Relaxed structures: CdTe/Hg0.0625Zn0.1875Mg0.75Te on CdTe(001)

Each layer is strained to the substrate's lattice, and an alloy is one quasirandom cell.

Bulk Hg0.0625Zn0.1875Mg0.75Te, strained in its (001) plane (1 Hg, 12 Mg, 16 Te and 3 Zn atoms), relaxed in r2SCAN+rVV10:
32
Lattice="9.232 0 0 0 9.232 0 0 0 12.4066" pbc="T T T"
Mg 4.67 0.006 0.796
Hg 9.18 0.032 0.802
Mg 4.666 4.609 0.8
Mg 9.18 4.614 0.807
Te 2.347 0.007 2.346
Te 2.308 4.605 2.312
Te 6.923 4.612 2.46
Te 6.902 9.227 2.492
Mg 2.309 2.312 3.899
Zn 6.93 2.313 3.888
Mg 2.308 6.916 3.89
Zn 6.933 6.907 3.886
Te 4.705 2.307 5.367
Te 9.149 2.308 5.366
Te 4.712 6.92 5.379
Te 9.143 6.922 5.381
Mg 4.672 0.004 6.952
Mg 9.175 0.006 6.953
Mg 4.672 4.608 6.953
Mg 9.175 4.61 6.955
Te 2.308 -0.001 8.465
Te 2.309 4.615 8.464
Te 6.922 0.083 8.604
Te 6.921 4.533 8.603
Mg 2.311 2.307 10.055
Zn 6.905 2.307 10.091
Mg 2.31 6.925 10.054
Mg 6.913 6.926 10.078
Te 4.694 2.307 11.592
Te 9.142 2.348 11.553
Te 4.616 6.923 11.647
Te 9.227 6.897 11.617

A superlattice of the two layers (24 Cd, 2 Hg, 17 Mg, 48 Te and 5 Zn atoms), relaxed in r2SCAN:
96
Lattice="9.232 0 0 0 9.232 0 0 0 38.1939" pbc="T T T"
Cd 4.643 4.62 0.788
Cd 9.204 4.618 0.784
Cd 4.642 9.227 0.781
Cd 9.203 9.227 0.781
Te 2.306 4.616 2.392
Te 2.307 9.23 2.387
Te 6.925 4.617 2.455
Te 6.923 9.229 2.451
Cd 2.307 2.306 4.042
Cd 2.307 6.924 4.043
Cd 6.923 2.307 4.077
Cd 6.923 6.924 4.08
Te 0.01 2.308 5.697
Te 4.605 2.308 5.697
Te 0.01 6.925 5.698
Te 4.604 6.924 5.698
Cd 0.004 0.001 7.336
Cd 4.611 0.001 7.336
Cd 0.004 4.616 7.335
Cd 4.611 4.616 7.336
Te 2.307 0.001 8.977
Te 6.924 0.001 8.969
Te 2.307 4.617 8.977
Te 6.923 4.617 8.97
Cd 2.307 2.308 10.613
Cd 6.924 2.309 10.611
Cd 2.306 6.925 10.613
Cd 6.924 6.926 10.611
Te 4.615 2.307 12.249
Te 4.614 6.927 12.249
Te 0.001 2.308 12.252
Te 0.001 6.926 12.253
Cd 0.005 0.002 13.895
Cd 4.613 0.001 13.892
Cd 0.006 4.617 13.891
Cd 4.613 4.617 13.884
Te 2.311 0 15.542
Te 6.924 0.001 15.521
Te 2.313 4.618 15.535
Te 6.922 4.617 15.513
Cd 2.324 2.31 17.18
Cd 6.918 2.31 17.152
Cd 2.318 6.924 17.183
Cd 6.921 6.923 17.154
Te 4.636 2.31 18.829
Te 9.222 2.352 18.794
Te 4.636 6.922 18.824
Te 9.22 6.894 18.797
Hg 9.181 0.013 20.407
Mg 4.65 4.619 20.396
Mg 9.203 4.625 20.413
Mg 4.653 9.229 20.385
Te 2.313 4.625 21.919
Te 6.924 4.618 22.039
Te 2.351 9.22 21.953
Te 6.889 9.225 22.079
Mg 2.311 2.315 23.467
Zn 6.931 2.317 23.477
Mg 2.31 6.914 23.501
Zn 6.932 6.906 23.491
Te 4.698 2.311 24.95
Te 9.158 2.308 24.948
Te 4.711 6.92 24.989
Te 9.145 6.921 24.99
Mg 4.667 0.018 26.543
Mg 9.181 0.018 26.547
Mg 4.666 4.598 26.547
Mg 9.182 4.596 26.55
Te 2.309 -0.001 28.057
Te 2.31 4.612 28.059
Te 6.922 0.08 28.185
Te 6.921 4.537 28.183
Mg 2.314 2.303 29.643
Mg 2.316 6.924 29.643
Zn 6.905 2.308 29.668
Mg 6.917 6.926 29.663
Te 9.144 2.348 31.128
Te 4.694 2.308 31.167
Te 4.621 6.921 31.229
Te 9.229 6.887 31.197
Mg 4.665 0.013 32.768
Hg 9.171 0.032 32.782
Mg 4.66 4.6 32.779
Mg 9.185 4.602 32.791
Te 2.348 0.013 34.315
Te 2.309 4.595 34.28
Te 6.921 4.609 34.438
Te 6.891 -0.001 34.476
Mg 2.309 6.911 35.83
Mg 2.308 2.313 35.864
Zn 6.927 2.317 35.879
Zn 6.93 6.906 35.87
Te 4.695 2.31 37.342
Te 9.155 2.308 37.337
Te 4.69 6.919 37.325
Te 9.163 6.921 37.323
